Relaxed surfaces of VNi9In2 (P4/mmm)

Miller indices refer to the conventional cell with roughly a = 3.7 Å, c = 10.8 Å. A slab's termination, or an adsorbate's site, needn't be the most stable one. Unless it was free, the lattice is the bulk crystal's, which may come from another functional.

A (001) slab (2 In, 9 Ni and 1 V atoms, net moment 1.4 μB), relaxed in r2SCAN with the first 4 atoms held:
12
Lattice="3.647 0 0 0 3.647 0 0 0 23.5477" pbc="T T F"
Ni 1.824 0 10.55
Ni 0 1.824 10.55
In 1.824 1.824 12.449
Ni 0 0 12.546
Ni 1.824 0 7.33
Ni 0 1.824 7.33
V 0 0 8.904
Ni 1.824 1.824 8.884
Ni 1.824 0 14.35
Ni 0 1.824 14.35
Ni 0 0 15.96
In 1.824 1.824 16.372

A (113) slab (10 In, 45 Ni and 5 V atoms, net moment 9.2 μB), relaxed in r2SCAN:
60
Lattice="5.1577 0 0 2.5788 13.3552 0 0 0 23.1758" pbc="T T F"
In 2.579 2.869 7.013
In 5.158 7.462 7.149
Ni 1.283 0.575 7.441
Ni 3.875 0.575 7.441
Ni 5.158 2.978 7.423
Ni 1.259 5.139 7.444
Ni 3.898 5.139 7.444
Ni 2.579 7.559 7.464
Ni 3.816 9.743 7.548
Ni 6.499 9.743 7.548
Ni 2.579 11.832 7.507
V 5.158 11.84 7.565
Ni 2.579 1.469 9.409
Ni 1.328 3.664 9.405
Ni 3.829 3.664 9.405
Ni 5.158 5.968 9.429
In 5.158 1.396 9.506
In 2.579 6.007 9.513
Ni 5.158 10.349 9.508
V 2.579 10.358 9.504
Ni 3.864 12.443 9.491
Ni 6.452 12.443 9.491
Ni 3.896 8.263 9.583
Ni 6.419 8.263 9.583
Ni 2.579 4.417 11.518
Ni 3.874 10.952 11.526
Ni 6.441 10.952 11.526
Ni 1.289 2.196 11.588
Ni 3.868 2.196 11.588
In 5.158 4.473 11.562
Ni 3.874 6.795 11.649
Ni 6.441 6.795 11.649
Ni 2.579 8.874 11.588
V 5.158 8.874 11.588
In 5.158 13.274 11.614
Ni 2.579 13.33 11.658
Ni 3.896 9.484 13.593
Ni 6.419 9.484 13.593
In 2.579 2.996 13.67
Ni 1.294 5.305 13.685
Ni 3.864 5.305 13.685
V 2.579 7.389 13.671
Ni 5.158 7.398 13.668
In 2.579 11.74 13.663
Ni 5.158 11.779 13.747
Ni 1.25 0.728 13.771
Ni 3.907 0.728 13.771
Ni 5.158 2.922 13.767
V 5.158 5.907 15.611
Ni 3.816 8.004 15.628
Ni 6.499 8.004 15.628
Ni 1.296 3.817 15.735
Ni 3.862 3.817 15.735
Ni 2.579 5.915 15.669
Ni 2.579 10.188 15.712
Ni 3.898 12.608 15.732
Ni 6.417 12.608 15.732
Ni 2.579 1.414 15.753
In 5.158 10.285 16.027
In 5.158 1.523 16.163

A (112) slab (10 In, 45 Ni and 5 V atoms, net moment 9.6 μB), relaxed in r2SCAN with the first 22 atoms held:
60
Lattice="5.1577 0 0 0 12.0461 0 0 0 25.7474" pbc="T T F"
Ni 1.289 9.659 11.011
Ni 3.868 9.659 11.011
V 0 7.63 11.476
Ni 2.579 7.63 11.476
Ni 1.289 5.6 11.941
Ni 3.868 5.6 11.941
Ni 2.579 3.245 12.252
In 0 3.332 12.293
Ni 1.289 1.054 12.641
Ni 3.868 1.054 12.641
In 2.579 10.823 12.989
Ni 0 10.91 13.03
Ni 1.289 8.555 13.341
Ni 3.868 8.555 13.341
Ni 0 6.525 13.806
V 2.579 6.525 13.806
Ni 1.289 4.496 14.272
Ni 3.868 4.496 14.272
Ni 0 2.14 14.582
In 2.579 2.228 14.624
Ni 1.289 11.996 14.972
Ni 3.868 11.996 14.972
In 0 5.389 7.313
Ni 1.318 7.684 7.479
Ni 3.84 7.684 7.479
Ni 2.579 5.588 7.69
In 2.579 0.932 8.023
Ni 1.274 3.238 8.094
Ni 3.884 3.238 8.094
Ni 0 1.142 8.415
Ni 1.286 10.765 8.748
Ni 3.871 10.765 8.748
Ni 0 8.765 9.163
V 2.579 8.759 9.189
Ni 1.25 6.664 9.622
Ni 3.907 6.664 9.622
Ni 0 4.401 9.893
In 2.579 4.435 9.995
Ni 1.321 2.128 10.286
Ni 3.837 2.128 10.286
Ni 2.579 11.987 10.565
In 0 11.937 10.683
In 0 9.714 15.289
Ni 2.579 9.742 15.385
Ni 1.319 7.497 15.655
Ni 3.839 7.497 15.655
V 0 5.422 16.124
Ni 2.579 5.448 16.104
Ni 1.279 3.335 16.563
Ni 3.879 3.335 16.563
Ni 2.579 0.935 16.868
In 0 1.157 17.241
Ni 1.306 10.907 17.187
Ni 3.852 10.907 17.187
Ni 0 8.621 17.611
Ni 1.24 6.467 17.911
Ni 3.917 6.467 17.911
In 2.579 8.74 17.941
V 2.579 4.441 18.284
Ni 0 4.461 18.261
